Relaxed structures from a DFT study of interstitial Fe at the Frank partial of interstitial type in Si (Fd-3m)

They can include metastable forms and reference structures, such as a clean host or a free molecule. Learned potentials proposed many of the starting structures, and made any amorphous part.

The defect in the dipole's cell (FeSi624, net moment 2 μB), relaxed in r2SCAN:
625
Lattice="20.0514 -20.3168 -0.0005 20.2121 20.3168 -0.0013 0 0 15.3992" pbc="T T T"
Si 25.355 -12.399 0.021
Si 18.652 -9.754 0.021
Si 14.129 -9.142 0.008
Si 20.902 -9.005 0.04
Si 14.143 -6.756 0.045
Si 25.563 6.799 0.038
Si 18.799 9.021 0.038
Si 25.581 9.191 0.002
Si 21.047 9.773 0.017
Si 14.337 12.394 0.019
Si 25.37 -10.057 0.057
Si 27.656 -9.534 0.101
Si 27.652 -7.154 0.114
Si 20.933 -6.651 0.078
Si 29.92 -6.584 0.124
Si 23.214 -5.961 0.096
Si 16.377 -5.89 0.068
Si 23.277 -3.577 0.133
Si 16.392 -3.512 0.118
Si 11.802 -2.809 0.122
Si 18.671 -2.734 0.126
Si 21.045 2.753 0.123
Si 27.883 3.082 0.092
Si 23.322 3.537 0.111
Si 16.455 3.603 0.138
Si 23.331 5.918 0.063
Si 16.498 5.978 0.098
Si 9.777 6.556 0.131
Si 18.776 6.67 0.076
Si 12.042 7.135 0.117
Si 12.04 9.515 0.099
Si 14.323 10.051 0.057
Si 29.935 -4.195 0.16
Si 25.573 -2.858 0.153
Si 18.725 -0.363 0.189
Si 21.004 0.38 0.186
Si 14.168 2.893 0.166
Si 9.757 4.16 0.177
Si 25.669 -0.411 0.255
Si 14.18 0.472 0.279
Si 11.917 -0.294 0.428
Si 28.051 0.233 0.381
Si 8.296 -1.335 1.475
Si 31.365 1.384 1.524
Si 6.008 -1.134 1.601
Si 33.647 1.165 1.61
Si 35.842 -1.945 1.75
Si 33.739 -1.097 1.701
Si 5.948 1.127 1.657
Si 3.837 1.955 1.743
Si 37.796 1.98 1.738
Si 22.081 18.352 1.735
Si 19.733 -19.146 1.755
Si 17.557 -15.995 1.846
Si 6.385 -4.761 1.843
Si 8.504 -3.63 1.843
Si 33.301 4.805 1.848
Si 22.127 16.011 1.837
Si 19.933 19.16 1.755
Si 24.114 -16.063 1.873
Si 19.751 -15.204 1.861
Si 26.44 -13.256 1.945
Si 13.086 -13.187 1.878
Si 19.752 -12.872 1.902
Si 15.269 -12.22 1.896
Si 21.986 -12.146 1.921
Si 15.278 -9.863 1.93
Si 10.812 -9.558 1.899
Si 17.506 -9.012 1.95
Si 10.858 -7.182 1.893
Si 33.332 -4.748 1.903
Si 35.622 -4.246 1.871
Si 31.174 3.69 1.867
Si 6.359 4.737 1.9
Si 28.836 7.243 1.905
Si 22.196 9.035 1.945
Si 28.886 9.618 1.901
Si 24.423 9.897 1.925
Si 17.705 12.154 1.919
Si 24.43 12.253 1.888
Si 19.938 12.885 1.898
Si 13.254 13.245 1.948
Si 26.613 13.231 1.868
Si 19.934 15.217 1.855
Si 28.74 -10.449 2.029
Si 22.01 -9.81 1.961
Si 24.285 -9.186 1.984
Si 31.003 -7.511 2.036
Si 24.311 -6.823 2.017
Si 17.526 -6.65 1.989
Si 26.59 -6.209 2.04
Si 12.982 -6.024 1.974
Si 19.789 -5.876 2.006
Si 12.972 -3.589 2.037
Si 19.828 -3.512 2.044
Si 15.234 -2.733 2.05
Si 24.478 2.756 2.042
Si 19.89 3.531 2.044
Si 19.919 5.895 2.004
Si 26.714 6.075 1.977
Si 13.11 6.202 2.045
Si 22.181 6.673 1.985
Si 15.39 6.824 2.02
Si 8.693 7.489 2.041
Si 15.411 9.187 1.984
Si 17.686 9.818 1.96
Si 10.957 10.43 2.028
Si 26.633 -3.802 2.071
Si 28.919 -3.203 2.141
Si 22.119 -2.782 2.057
Si 22.169 -0.404 2.104
Si 17.581 0.423 2.12
Si 24.452 0.357 2.138
Si 17.601 2.799 2.064
Si 10.792 3.154 2.136
Si 26.721 3.649 2.058
Si 13.072 3.796 2.082
Si 15.312 -0.339 2.176
Si 28.86 -0.792 2.434
Si 10.877 0.718 2.428
Si 8.823 -0.066 3.338
Si 30.866 0.066 3.366
Si 5.029 -1.924 3.548
Si 32.54 -1.587 3.613
Si 7.147 1.596 3.578
Si 34.641 1.943 3.557
Si 20.748 -18.343 3.685
Si 2.873 -1.157 3.651
Si 36.84 -1.141 3.674
Si 2.835 1.156 3.667
Si 36.796 1.173 3.656
Si 18.926 18.356 3.687
Si 20.827 -16.001 3.781
Si 23.044 -15.264 3.801
Si 16.458 -15.226 3.774
Si 23.076 -12.951 3.843
Si 16.431 -12.903 3.816
Si 18.644 -12.097 3.831
Si 11.957 -10.222 3.824
Si 9.708 -6.53 3.808
Si 5.18 -4.212 3.759
Si 9.728 -4.142 3.792
Si 32.252 -3.878 3.821
Si 7.442 3.88 3.822
Si 29.954 4.185 3.81
Si 34.5 4.234 3.763
Si 29.987 6.574 3.815
Si 32.124 7.731 3.806
Si 27.738 10.267 3.826
Si 21.05 12.114 3.826
Si 27.784 12.628 3.801
Si 23.262 12.925 3.81
Si 16.615 12.957 3.841
Si 23.224 15.246 3.768
Si 16.642 15.271 3.798
Si 18.857 16.013 3.776
Si 25.356 -12.396 3.871
Si 25.372 -10.053 3.907
Si 18.651 -9.756 3.871
Si 27.657 -9.526 3.949
Si 14.119 -9.158 3.859
Si 20.899 -9.009 3.89
Si 14.138 -6.766 3.895
Si 20.927 -6.658 3.927
Si 23.206 -5.971 3.945
Si 16.374 -5.895 3.918
Si 23.332 5.918 3.914
Si 16.498 5.978 3.947
Si 18.777 6.669 3.926
Si 25.56 6.81 3.897
Si 18.8 9.02 3.887
Si 25.577 9.199 3.858
Si 12.04 9.514 3.95
Si 21.047 9.773 3.867
Si 14.324 10.049 3.908
Si 14.338 12.391 3.873
Si 27.657 -7.145 3.963
Si 29.926 -6.582 3.98
Si 29.947 -4.194 4.028
Si 23.254 -3.594 3.982
Si 16.39 -3.515 3.966
Si 25.54 -2.887 4.004
Si 11.802 -2.809 3.972
Si 18.671 -2.736 3.973
Si 18.73 -0.364 4.032
Si 21.012 0.379 4.023
Si 21.045 2.752 3.972
Si 27.904 2.821 3.962
Si 14.169 2.892 4.015
Si 23.321 3.536 3.961
Si 16.456 3.602 3.987
Si 9.756 4.16 4.027
Si 9.777 6.556 3.981
Si 12.042 7.134 3.967
Si 25.536 -0.463 4.111
Si 14.179 0.472 4.128
Si 27.8 0.286 4.245
Si 11.917 -0.294 4.277
Si 8.295 -1.335 5.325
Si 31.384 1.347 5.341
Si 6.007 -1.133 5.45
Si 33.74 -1.111 5.537
Si 5.944 1.127 5.508
Si 33.672 1.151 5.465
Si 19.737 -19.145 5.608
Si 35.846 -1.947 5.6
Si 3.832 1.955 5.595
Si 37.802 1.981 5.592
Si 22.081 18.353 5.587
Si 19.933 19.16 5.609
Si 24.113 -16.063 5.723
Si 17.553 -15.994 5.693
Si 19.749 -15.203 5.709
Si 13.08 -13.205 5.725
Si 15.263 -12.229 5.744
Si 10.809 -9.566 5.747
Si 10.857 -7.188 5.742
Si 6.384 -4.76 5.695
Si 33.333 -4.737 5.748
Si 35.626 -4.248 5.722
Si 8.503 -3.629 5.694
Si 31.186 3.647 5.702
Si 33.301 4.785 5.701
Si 28.836 7.224 5.745
Si 28.886 9.603 5.747
Si 24.429 12.255 5.741
Si 19.938 12.885 5.747
Si 26.613 13.232 5.722
Si 19.934 15.217 5.706
Si 22.127 16.012 5.686
Si 26.44 -13.255 5.795
Si 19.752 -12.872 5.752
Si 21.987 -12.145 5.771
Si 15.274 -9.871 5.78
Si 22.01 -9.81 5.811
Si 24.286 -9.185 5.834
Si 17.503 -9.016 5.799
Si 17.522 -6.655 5.839
Si 12.98 -6.027 5.823
Si 6.358 4.737 5.75
Si 26.72 6.05 5.816
Si 22.18 6.672 5.836
Si 22.195 9.034 5.796
Si 15.412 9.185 5.835
Si 17.685 9.818 5.809
Si 24.421 9.899 5.779
Si 17.705 12.153 5.769
Si 13.254 13.253 5.795
Si 28.741 -10.447 5.877
Si 31.005 -7.511 5.888
Si 24.31 -6.821 5.867
Si 26.59 -6.206 5.89
Si 19.784 -5.881 5.855
Si 26.627 -3.798 5.922
Si 12.971 -3.591 5.886
Si 19.819 -3.517 5.895
Si 22.108 -2.788 5.909
Si 15.233 -2.735 5.898
Si 24.473 2.748 5.893
Si 17.601 2.797 5.914
Si 19.889 3.529 5.894
Si 26.732 3.607 5.876
Si 13.073 3.795 5.931
Si 19.919 5.893 5.854
Si 13.111 6.2 5.894
Si 15.39 6.822 5.87
Si 8.693 7.491 5.89
Si 10.958 10.43 5.879
Si 28.906 -3.16 5.972
Si 22.135 -0.411 5.964
Si 15.313 -0.34 6.023
Si 17.582 0.421 5.966
Si 24.401 0.35 6.009
Si 10.793 3.153 5.986
Si 28.819 -0.716 6.257
Si 10.879 0.717 6.278
Si 8.824 -0.065 7.187
Si 30.855 0.075 7.197
Si 5.029 -1.92 7.398
Si 32.53 -1.586 7.449
Si 7.148 1.596 7.426
Si 34.643 1.941 7.414
Si 20.742 -18.343 7.542
Si 2.873 -1.156 7.503
Si 36.835 -1.142 7.527
Si 2.831 1.156 7.521
Si 36.797 1.171 7.508
Si 18.922 18.356 7.54
Si 20.822 -16.001 7.631
Si 16.46 -15.227 7.626
Si 5.178 -4.208 7.609
Si 9.729 -4.145 7.641
Si 29.963 4.168 7.65
Si 34.504 4.232 7.617
Si 16.644 15.271 7.649
Si 23.222 15.25 7.617
Si 18.858 16.013 7.627
Si 23.041 -15.265 7.651
Si 23.075 -12.952 7.693
Si 16.429 -12.905 7.664
Si 25.355 -12.397 7.72
Si 18.642 -12.099 7.68
Si 11.956 -10.228 7.672
Si 18.649 -9.758 7.72
Si 14.117 -9.162 7.707
Si 20.897 -9.011 7.739
Si 14.136 -6.77 7.745
Si 9.709 -6.535 7.657
Si 32.249 -3.876 7.667
Si 7.443 3.88 7.671
Si 29.987 6.56 7.656
Si 25.566 6.788 7.74
Si 32.121 7.724 7.652
Si 18.798 9.02 7.737
Si 25.581 9.183 7.703
Si 21.045 9.774 7.716
Si 27.741 10.254 7.674
Si 21.049 12.115 7.676
Si 14.338 12.396 7.72
Si 27.786 12.619 7.65
Si 23.258 12.931 7.658
Si 16.616 12.957 7.692
Si 25.372 -10.054 7.756
Si 27.657 -9.528 7.798
Si 27.654 -7.146 7.811
Si 20.924 -6.66 7.777
Si 29.92 -6.57 7.821
Si 23.203 -5.974 7.795
Si 16.371 -5.898 7.767
Si 23.246 -3.598 7.832
Si 16.387 -3.518 7.817
Si 11.803 -2.81 7.822
Si 18.665 -2.738 7.824
Si 21.041 2.749 7.823
Si 27.895 2.823 7.814
Si 23.32 3.531 7.813
Si 16.455 3.601 7.836
Si 23.332 5.912 7.764
Si 16.497 5.976 7.797
Si 9.777 6.555 7.83
Si 18.775 6.669 7.775
Si 12.043 7.131 7.816
Si 12.042 9.509 7.796
Si 14.323 10.051 7.757
Si 29.938 -4.172 7.86
Si 25.532 -2.891 7.856
Si 18.716 -0.366 7.886
Si 20.991 0.377 7.882
Si 14.168 2.891 7.865
Si 9.757 4.16 7.876
Si 25.518 -0.467 7.964
Si 14.182 0.471 7.978
Si 11.919 -0.295 8.127
Si 27.775 0.298 8.102
Si 8.296 -1.334 9.174
Si 31.372 1.355 9.179
Si 6.009 -1.133 9.3
Si 33.659 1.151 9.317
Si 33.715 -1.111 9.386
Si 5.948 1.128 9.357
Si 3.837 1.955 9.443
Si 22.08 18.353 9.438
Si 19.724 -19.145 9.464
Si 17.548 -15.996 9.547
Si 6.384 -4.758 9.541
Si 8.504 -3.628 9.541
Si 35.827 -1.945 9.45
Si 37.784 1.979 9.453
Si 22.127 16.012 9.538
Si 19.932 19.161 9.459
Si 24.113 -16.063 9.572
Si 19.745 -15.205 9.562
Si 26.44 -13.256 9.644
Si 13.079 -13.205 9.573
Si 19.75 -12.874 9.601
Si 15.262 -12.229 9.593
Si 21.985 -12.148 9.621
Si 15.273 -9.872 9.629
Si 10.81 -9.57 9.596
Si 17.501 -9.018 9.648
Si 10.858 -7.191 9.591
Si 33.329 -4.734 9.597
Si 35.622 -4.247 9.57
Si 31.184 3.651 9.555
Si 6.358 4.736 9.599
Si 33.3 4.785 9.552
Si 28.845 7.207 9.596
Si 22.194 9.035 9.643
Si 28.89 9.591 9.596
Si 24.418 9.903 9.617
Si 17.705 12.153 9.62
Si 24.428 12.258 9.583
Si 19.938 12.886 9.598
Si 26.611 13.234 9.565
Si 13.251 13.254 9.643
Si 19.934 15.217 9.556
Si 28.739 -10.45 9.726
Si 22.008 -9.813 9.661
Si 24.283 -9.189 9.683
Si 31.005 -7.52 9.722
Si 24.305 -6.826 9.716
Si 17.52 -6.656 9.688
Si 26.586 -6.214 9.739
Si 12.98 -6.029 9.673
Si 19.782 -5.883 9.705
Si 12.971 -3.592 9.737
Si 19.816 -3.519 9.745
Si 15.233 -2.736 9.75
Si 24.472 2.745 9.746
Si 19.886 3.529 9.743
Si 26.734 3.602 9.734
Si 19.917 5.893 9.703
Si 26.721 6.046 9.67
Si 13.11 6.2 9.745
Si 22.178 6.673 9.682
Si 15.39 6.822 9.719
Si 8.693 7.489 9.739
Si 15.412 9.185 9.683
Si 17.685 9.818 9.66
Si 10.958 10.424 9.721
Si 26.621 -3.807 9.77
Si 28.9 -3.172 9.815
Si 22.102 -2.791 9.761
Si 22.126 -0.413 9.815
Si 17.58 0.421 9.823
Si 17.599 2.797 9.764
Si 10.793 3.154 9.836
Si 13.073 3.795 9.781
Si 15.312 -0.341 9.877
Si 24.389 0.346 9.863
Si 28.803 -0.73 10.088
Si 10.879 0.717 10.127
Si 8.825 -0.066 11.037
Si 30.823 0.088 11.033
Si 5.031 -1.923 11.247
Si 32.501 -1.577 11.303
Si 7.15 1.596 11.277
Si 34.6 1.934 11.285
Si 20.749 -18.343 11.387
Si 2.876 -1.156 11.352
Si 36.83 -1.142 11.372
Si 2.836 1.156 11.368
Si 36.766 1.171 11.368
Si 18.918 18.357 11.387
Si 20.825 -16.002 11.48
Si 23.042 -15.266 11.5
Si 16.451 -15.23 11.479
Si 23.073 -12.954 11.543
Si 16.426 -12.907 11.514
Si 18.64 -12.101 11.53
Si 11.958 -10.226 11.521
Si 9.708 -6.53 11.502
Si 5.18 -4.211 11.458
Si 9.728 -4.142 11.489
Si 32.242 -3.876 11.517
Si 7.443 3.88 11.521
Si 29.971 4.145 11.521
Si 34.49 4.229 11.475
Si 29.999 6.549 11.511
Si 32.125 7.725 11.501
Si 25.575 9.203 11.542
Si 27.737 10.267 11.511
Si 21.05 12.114 11.526
Si 27.784 12.629 11.493
Si 23.262 12.925 11.508
Si 16.614 12.958 11.541
Si 23.224 15.246 11.467
Si 16.641 15.273 11.498
Si 18.856 16.013 11.476
Si 25.354 -12.4 11.57
Si 25.368 -10.059 11.606
Si 18.647 -9.76 11.57
Si 27.653 -9.536 11.647
Si 14.119 -9.16 11.557
Si 20.895 -9.014 11.589
Si 14.138 -6.768 11.595
Si 20.921 -6.663 11.626
Si 23.199 -5.98 11.645
Si 16.373 -5.896 11.618
Si 23.328 5.919 11.61
Si 16.498 5.978 11.647
Si 18.776 6.669 11.626
Si 25.554 6.818 11.573
Si 18.799 9.02 11.587
Si 12.04 9.514 11.647
Si 21.047 9.773 11.566
Si 14.323 10.049 11.605
Si 14.337 12.391 11.566
Si 27.649 -7.157 11.659
Si 29.921 -6.604 11.655
Si 29.938 -4.224 11.681
Si 23.242 -3.603 11.682
Si 16.389 -3.516 11.668
Si 25.526 -2.906 11.706
Si 11.802 -2.808 11.671
Si 18.669 -2.736 11.677
Si 18.724 -0.364 11.741
Si 21.004 0.379 11.742
Si 21.04 2.752 11.672
Si 27.897 2.808 11.673
Si 14.169 2.892 11.716
Si 23.315 3.536 11.658
Si 16.455 3.602 11.687
Si 9.757 4.16 11.726
Si 9.777 6.556 11.68
Si 12.042 7.134 11.666
Si 25.506 -0.481 11.811
Si 14.18 0.472 11.829
Si 27.762 0.253 11.945
Si 11.918 -0.294 11.977
Si 8.297 -1.335 13.024
Si 6.009 -1.134 13.15
Si 31.276 1.339 13.057
Si 33.712 -1.104 13.228
Si 5.949 1.127 13.207
Si 33.586 1.16 13.19
Si 19.734 -19.146 13.306
Si 35.825 -1.941 13.295
Si 3.837 1.955 13.293
Si 37.797 1.978 13.291
Si 22.081 18.352 13.286
Si 19.933 19.16 13.306
Si 24.114 -16.063 13.422
Si 17.552 -15.997 13.394
Si 19.747 -15.207 13.409
Si 13.082 -13.2 13.424
Si 15.266 -12.227 13.443
Si 10.811 -9.557 13.441
Si 10.857 -7.181 13.437
Si 6.385 -4.761 13.392
Si 33.33 -4.746 13.438
Si 35.62 -4.244 13.418
Si 8.504 -3.63 13.392
Si 6.359 4.737 13.45
Si 33.297 4.787 13.418
Si 28.833 7.243 13.42
Si 28.885 9.618 13.435
Si 24.43 12.253 13.437
Si 19.938 12.885 13.447
Si 26.614 13.23 13.417
Si 19.933 15.217 13.405
Si 22.127 16.01 13.387
Si 26.44 -13.256 13.494
Si 19.748 -12.876 13.451
Si 21.982 -12.152 13.471
Si 15.276 -9.868 13.479
Si 22.002 -9.819 13.511
Si 24.275 -9.201 13.533
Si 17.505 -9.014 13.498
Si 17.525 -6.652 13.539
Si 12.982 -6.024 13.522
Si 26.706 3.672 13.536
Si 31.161 3.665 13.468
Si 26.706 6.089 13.495
Si 22.18 6.673 13.533
Si 22.196 9.035 13.494
Si 15.411 9.186 13.533
Si 17.685 9.818 13.509
Si 24.422 9.897 13.473
Si 17.705 12.154 13.469
Si 13.252 13.246 13.489
Si 28.739 -10.45 13.577
Si 31.002 -7.512 13.58
Si 24.293 -6.843 13.567
Si 26.568 -6.243 13.589
Si 19.788 -5.878 13.556
Si 26.597 -3.85 13.618
Si 12.971 -3.589 13.586
Si 19.826 -3.513 13.598
Si 28.878 -3.295 13.624
Si 22.117 -2.782 13.615
Si 15.234 -2.733 13.599
Si 17.601 2.798 13.615
Si 24.471 2.759 13.587
Si 19.889 3.53 13.595
Si 13.072 3.796 13.631
Si 19.919 5.894 13.554
Si 13.11 6.202 13.595
Si 15.39 6.823 13.569
Si 8.693 7.489 13.59
Si 10.956 10.429 13.576
Si 22.158 -0.404 13.675
Si 15.312 -0.339 13.726
Si 17.58 0.422 13.672
Si 24.437 0.36 13.731
Si 10.792 3.154 13.686
Si 28.803 -0.914 13.841
Si 10.878 0.718 13.977
Si 30.798 -0.162 14.785
Si 8.825 -0.067 14.887
Si 5.031 -1.923 15.097
Si 7.149 1.596 15.127
Si 34.627 1.947 15.108
Si 20.749 -18.343 15.235
Si 32.576 -1.637 15.175
Si 2.875 -1.157 15.201
Si 36.831 -1.142 15.218
Si 2.836 1.155 15.217
Si 36.784 1.172 15.201
Fe 29.861 1.885 15.211
Si 18.919 18.356 15.234
Si 20.825 -16.002 15.33
Si 16.465 -15.224 15.327
Si 5.18 -4.212 15.308
Si 9.729 -4.143 15.34
Si 34.509 4.237 15.324
Si 27.786 12.624 15.347
Si 23.224 15.246 15.317
Si 16.64 15.274 15.347
Si 18.856 16.013 15.326
Si 23.043 -15.266 15.35
Si 23.074 -12.953 15.393
Si 16.431 -12.902 15.365
Si 18.644 -12.095 15.38
Si 11.968 -10.188 15.37
Si 9.709 -6.533 15.355
Si 32.25 -3.917 15.367
Si 7.443 3.88 15.371
Si 29.934 4.365 15.392
Si 30.008 6.699 15.35
Si 32.156 7.779 15.351
Si 27.741 10.26 15.369
Si 21.05 12.114 15.376
Si 23.262 12.925 15.358
Si 16.614 12.959 15.39
